Relaxed crystal structures

Ba4Nb25O40 (P2/m), relaxed in r2SCAN:
{"group": "P2/m", "cell": {"a": 6.617, "b": 4.105, "c": 33.146, "beta": 89.99}, "sites": [["Ba", "2m", 0.4978, 0, 0.301], ["Ba", "2m", 0.4997, 0, 0.1002], ["Nb", "1a", 0, 0, 0], ["Nb", "2m", 0.0001, 0, 0.7998], ["Nb", "2m", 0.0042, 0, 0.5995], ["Nb", "2n", 0.0988, 0.5, 0.1425], ["Nb", "2n", 0.0991, 0.5, 0.7418], ["Nb", "2n", 0.0993, 0.5, 0.9422], ["Nb", "2n", 0.102, 0.5, 0.3433], ["Nb", "2n", 0.1232, 0.5, 0.54], ["Nb", "2n", 0.2878, 0.5, 0.0199], ["Nb", "2n", 0.2881, 0.5, 0.2203], ["Nb", "2n", 0.2885, 0.5, 0.8196], ["Nb", "2n", 0.2917, 0.5, 0.6205], ["Nb", "2n", 0.2918, 0.5, 0.424], ["O", "2m", 0.1153, 0, 0.5408], ["O", "2m", 0.1134, 0, 0.141], ["O", "2m", 0.113, 0, 0.3414], ["O", "2m", 0.1136, 0, 0.7408], ["O", "2m", 0.1137, 0, 0.9409], ["O", "2m", 0.2916, 0, 0.4219], ["O", "2m", 0.2973, 0, 0.6237], ["O", "2m", 0.2958, 0, 0.0227], ["O", "2m", 0.2956, 0, 0.2228], ["O", "2m", 0.296, 0, 0.8225], ["O", "2n", 0.1863, 0.5, 0.479], ["O", "2n", 0.1963, 0.5, 0.6805], ["O", "2n", 0.1983, 0.5, 0.0803], ["O", "2n", 0.1987, 0.5, 0.8801], ["O", "2n", 0.1985, 0.5, 0.2805], ["O", "2n", 0.3979, 0.5, 0.3609], ["O", "2n", 0.4006, 0.5, 0.1606], ["O", "2n", 0.4036, 0.5, 0.5622], ["O", "2n", 0.4006, 0.5, 0.7602], ["O", "2n", 0.401, 0.5, 0.9604]]}

Li15Nb16O48 (R3), relaxed in r2SCAN:
{"group": "R3", "cell": {"a": 10.285, "c": 27.79}, "sites": [["Li", "3a", 0, 0, 0], ["Li", "3a", 0, 0, 0.2489], ["Li", "3a", 0, 0, 0.4978], ["Li", "9b", 0.0004, 0.4997, 0.248], ["Li", "9b", 0.0021, 0.5014, 0.7472], ["Li", "9b", 0.003, 0.5005, 0.9971], ["Li", "9b", 0.1654, 0.3316, 0.8311], ["Nb", "3a", 0, 0, 0.1393], ["Nb", "3a", 0, 0, 0.389], ["Nb", "3a", 0, 0, 0.6391], ["Nb", "3a", 0, 0, 0.8885], ["Nb", "9b", 0.0017, 0.5009, 0.6391], ["Nb", "9b", 0.0067, 0.5042, 0.3885], ["Nb", "9b", 0.1671, 0.334, 0.2224], ["Nb", "9b", 0.1656, 0.3324, 0.4723], ["O", "9b", 0.0033, 0.3152, 0.0234], ["O", "9b", 0.0043, 0.6893, 0.2736], ["O", "9b", 0.003, 0.6896, 0.7733], ["O", "9b", 0.005, 0.1898, 0.2742], ["O", "9b", 0.005, 0.3156, 0.5245], ["O", "9b", 0.0052, 0.8147, 0.0244], ["O", "9b", 0.0052, 0.8161, 0.5238], ["O", "9b", 0.0102, 0.2033, 0.775], ["O", "9b", 0.0151, 0.851, 0.6878], ["O", "9b", 0.0163, 0.1602, 0.4408], ["O", "9b", 0.0173, 0.1612, 0.9404], ["O", "9b", 0.0172, 0.8553, 0.1905], ["O", "9b", 0.1695, 0.0223, 0.1064], ["O", "9b", 0.1713, 0.0227, 0.6066], ["O", "9b", 0.1716, 0.1484, 0.3572], ["O", "9b", 0.172, 0.1489, 0.857]]}

Li11Nb12O36 (P1), relaxed in r2SCAN:
{"group": "P1", "cell": {"a": 5.169, "b": 5.494, "c": 25.488, "alpha": 86.64, "beta": 90.07, "gamma": 62.09}, "sites": [["Li", "1a", 0, 0, 0], ["Li", "1a", -0.0077, 0.005, 0.5006], ["Li", "1a", -0.0035, 1.002, 0.7509], ["Li", "1a", 0.1273, 0.7815, 0.2389], ["Li", "1a", 0.3279, 0.3345, 0.8339], ["Li", "1a", 0.3283, 0.3373, 0.5845], ["Li", "1a", 0.3366, 0.3385, 0.0834], ["Li", "1a", 0.3289, 0.3378, 0.3347], ["Li", "1a", 0.6601, 0.6698, 0.6676], ["Li", "1a", 0.6654, 0.667, 0.9177], ["Li", "1a", 0.6614, 0.6739, 0.4191], ["Nb", "1a", 0.0679, 0.9153, 0.1189], ["Nb", "1a", 0.0391, 0.9147, 0.8707], ["Nb", "1a", 0.0379, 0.9179, 0.6211], ["Nb", "1a", 0.0353, 0.9205, 0.3705], ["Nb", "1a", 0.3695, 0.2504, 0.7042], ["Nb", "1a", 0.3803, 0.247, 0.9535], ["Nb", "1a", 0.3698, 0.2531, 0.4547], ["Nb", "1a", 0.441, 0.2099, 0.2034], ["Nb", "1a", 0.7114, 0.5777, 0.2905], ["Nb", "1a", 0.7245, 0.5789, 0.0382], ["Nb", "1a", 0.7064, 0.5826, 0.7875], ["Nb", "1a", 0.7011, 0.5855, 0.5378], ["O", "1a", 0.1038, 0.5398, 0.4077], ["O", "1a", 0.1074, 0.5306, 0.9065], ["O", "1a", 0.1478, 0.3149, 0.0137], ["O", "1a", 0.1419, 0.3235, 0.5143], ["O", "1a", 0.1962, -0.0075, 0.4305], ["O", "1a", 0.1977, -0.0152, 0.9304], ["O", "1a", 0.2908, 0.0797, 0.1381], ["O", "1a", 0.2815, 0.0712, 0.6385], ["O", "1a", 0.3061, 0.74, 0.5552], ["O", "1a", 0.321, 0.7363, 0.0573], ["O", "1a", 0.3262, 0.5366, 0.1617], ["O", "1a", 0.3548, 0.5339, 0.6568], ["O", "1a", 0.4491, 0.8699, 0.2427], ["O", "1a", 0.4384, 0.866, 0.7401], ["O", "1a", 0.4804, 0.6593, 0.3495], ["O", "1a", 0.4769, 0.6535, 0.8472], ["O", "1a", 0.5302, 0.3202, 0.7639], ["O", "1a", 0.5159, 0.3462, 0.2652], ["O", "1a", 0.6152, 0.405, 0.4723], ["O", "1a", 0.6174, 0.4018, 0.9716], ["O", "1a", 0.6419, 0.0695, 0.888], ["O", "1a", 0.6421, 0.0775, 0.3884], ["O", "1a", 0.6928, 0.8642, 0.9889], ["O", "1a", 0.6875, 0.8683, 0.4902], ["O", "1a", 0.7774, 0.2013, 0.0748], ["O", "1a", 0.77, 0.2019, 0.5738], ["O", "1a", 0.8089, -0.0117, 0.6807], ["O", "1a", 0.8373, -0.0064, 0.1827], ["O", "1a", 0.8624, 0.6556, 0.5975], ["O", "1a", 0.8828, 0.6614, 0.0935], ["O", "1a", 0.9568, 0.7378, 0.3061], ["O", "1a", 0.9496, 0.7358, 0.8049], ["O", "1a", 0.9743, 0.4039, 0.7217], ["O", "1a", 1.0038, 0.3891, 0.2272], ["O", "1a", 1.0271, 0.2096, 0.3246], ["O", "1a", 1.023, 0.1985, 0.8232]]}

Cu2Nb8O21 (C2/m), relaxed in r2SCAN:
{"group": "C2/m", "cell": {"a": 10.575, "b": 6.433, "c": 10.192, "beta": 100.25}, "sites": [["Cu", "4g", 0, 0.2497, 0], ["Nb", "4i", 0.0015, 0, 0.6857], ["Nb", "4i", 0.2445, 0, 0.9353], ["Nb", "4i", 0.3008, 0, 0.2725], ["Nb", "4i", 0.3797, 0, 0.666], ["O", "2c", 0, 0, 0.5], ["O", "4i", 0.0508, 0, 0.8899], ["O", "4i", 0.2028, 0, 0.7248], ["O", "4i", 0.3368, 0, 0.4898], ["O", "4i", 0.4119, 0, 0.8909], ["O", "8j", 0.046, 0.3144, 0.688], ["O", "8j", 0.1579, 0.1838, 0.3129], ["O", "8j", 0.2297, 0.3197, 0.8927]]}
